Relaxed crystal structures

K2MgBr4 (Cmmm), relaxed in r2SCAN+rVV10:
{"group": "Cmmm", "cell": {"a": 9.693, "b": 12.68, "c": 4.108}, "sites": [["K", "4e", 0.25, 0.25, 0], ["Mg", "2c", 0.5, 0, 0.5], ["Br", "4g", 0.3108, 0, 0], ["Br", "4j", 0, 0.2891, 0.5]]}

Cu2CdBr4 (I-42m), relaxed in r2SCAN+rVV10:
{"group": "I-42m", "cell": {"a": 5.643, "c": 11.436}, "sites": [["Cu", "4d", 0, 0.5, 0.25], ["Cd", "2a", 0, 0, 0], ["Br", "8i", 0.2281, 0.2281, 0.3718]]}

Tl2TeBr4 (I4/mmm), relaxed in r2SCAN+rVV10:
{"group": "I4/mmm", "cell": {"a": 7.66, "c": 8.251}, "sites": [["Tl", "4d", 0, 0.5, 0.25], ["Te", "2a", 0, 0, 0], ["Br", "8h", 0.2557, 0.2557, 0]]}

PbGa2Br4 (Cmmm), relaxed in r2SCAN+rVV10:
{"group": "Cmmm", "cell": {"a": 8.578, "b": 12.343, "c": 4.413}, "sites": [["Pb", "2a", 0, 0, 0], ["Ga", "4f", 0.25, 0.25, 0.5], ["Br", "4h", 0.2458, 0, 0.5], ["Br", "4i", 0, 0.2467, 0]]}

Ag2CdBr4 (I-42m), relaxed in r2SCAN+rVV10:
{"group": "I-42m", "cell": {"a": 5.892, "c": 12.207}, "sites": [["Ag", "4d", 0, 0.5, 0.25], ["Cd", "2a", 0, 0, 0], ["Br", "8i", 0.268, 0.268, 0.1122]]}

Na2SnBr4 (Cmmm), relaxed in r2SCAN+rVV10:
{"group": "Cmmm", "cell": {"a": 8.279, "b": 11.918, "c": 4.234}, "sites": [["Na", "4e", 0.25, 0.25, 0], ["Sn", "2c", 0.5, 0, 0.5], ["Br", "4g", 0.2459, 0, 0], ["Br", "4j", 0, 0.2504, 0.5]]}

K2TeBr4 (I4/mmm), relaxed in r2SCAN+rVV10:
{"group": "I4/mmm", "cell": {"a": 7.632, "c": 8.271}, "sites": [["K", "4d", 0, 0.5, 0.25], ["Te", "2a", 0, 0, 0], ["Br", "8h", 0.2559, 0.2559, 0]]}

Ag2CdBr4 (Cmmm), relaxed in r2SCAN+rVV10:
{"group": "Cmmm", "cell": {"a": 8.082, "b": 11.407, "c": 4.023}, "sites": [["Ag", "4e", 0.25, 0.25, 0], ["Cd", "2c", 0.5, 0, 0.5], ["Br", "4g", 0.2593, 0, 0], ["Br", "4j", 0, 0.2563, 0.5]]}
